Relaxed structures from a DFT study of gaseous MeN=CH2; name: N-methylmethanimine

They can include metastable forms and fragments. An ion may have rearranged or come apart. Learned potentials proposed many of the starting structures.

The neutral form of the molecule with SMILES C=NC (2 C, 5 H and 1 N atoms, singlet), relaxed in ωB97X-D3(BJ):
8
pbc="F F F"
C 1.237 -0.345 0.214
N 0.108 -0.766 -0.153
C -0.985 0.189 -0.19
H 1.425 0.698 0.502
H 2.078 -1.037 0.253
H -1.392 0.22 -1.204
H -0.688 1.203 0.111
H -1.783 -0.162 0.468

The cation of the molecule with SMILES C=NC (2 C, 5 H and 1 N atoms, charge +1, doublet), relaxed in ωB97X-D3(BJ):
8
pbc="F F F"
C 1.29 -0.349 0.528
N 0.155 -0.35 0.051
C -1.046 0.23 -0.43
H 1.789 0.599 0.776
H 1.81 -1.297 0.709
H -1.179 -0.044 -1.478
H -0.939 1.323 -0.341
H -1.879 -0.112 0.186

The neutral form of the molecule with SMILES [CH2]N=C (2 C, 4 H and 1 N atoms, doublet), relaxed in ωB97X-D3(BJ):
7
pbc="F F F"
C 1.133 0.047 0.045
N 0.045 -0.588 0.431
C -1.126 -0.143 0.024
H 1.093 0.929 -0.6
H 2.099 -0.317 0.38
H -1.222 0.735 -0.622
H -2.023 -0.663 0.341

The cation of the molecule with SMILES [CH2]N=C (2 C, 4 H and 1 N atoms, charge +1, singlet), relaxed in ωB97X-D3(BJ):
7
pbc="F F F"
C 1.24 -0.029 -0.11
N 0 0 0
C -1.24 0.029 0.11
H 1.687 -0.058 -1.103
H 1.855 -0.024 0.789
H -1.751 0.99 0.138
H -1.791 -0.908 0.175

The anion of the molecule with SMILES [CH2]N=C (2 C, 4 H and 1 N atoms, charge -1, singlet), relaxed in ωB97X-D3(BJ):
7
pbc="F F F"
C 1.131 0.224 0.223
N 0.032 -0.464 0.469
C -1.125 -0.303 -0.144
H 1.167 1.015 -0.54
H 2.033 0.009 0.79
H -1.268 0.444 -0.938
H -1.971 -0.925 0.141

The neutral form of the molecule with SMILES [CH]=NC (2 C, 4 H and 1 N atoms, doublet), relaxed in ωB97X-D3(BJ):
7
pbc="F F F"
C 0.997 -1.126 0.299
N 0.663 -0.031 -0.13
C -0.671 0.549 -0.106
H 2.015 -1.532 0.265
H -0.632 1.491 0.444
H -1.399 -0.12 0.359
H -0.974 0.77 -1.131

The cation of the molecule with SMILES [CH]=NC (2 C, 4 H and 1 N atoms, charge +1, singlet), relaxed in ωB97X-D3(BJ):
7
pbc="F F F"
C 0.886 -1.326 -0.28
N 0.267 -0.399 -0.084
C -0.522 0.782 0.165
H 1.477 -2.211 -0.466
H -0.122 1.263 1.057
H -1.553 0.463 0.316
H -0.432 1.428 -0.708

The anion of the molecule with SMILES [CH]=NC (2 C, 4 H and 1 N atoms, charge -1, singlet), relaxed in ωB97X-D3(BJ):
7
pbc="F F F"
C 0.549 -1.396 0.135
N 0.675 -0.177 -0.271
C -0.457 0.696 0.02
H 1.49 -1.941 -0.156
H -0.135 1.541 0.647
H -1.266 0.152 0.537
H -0.855 1.127 -0.912
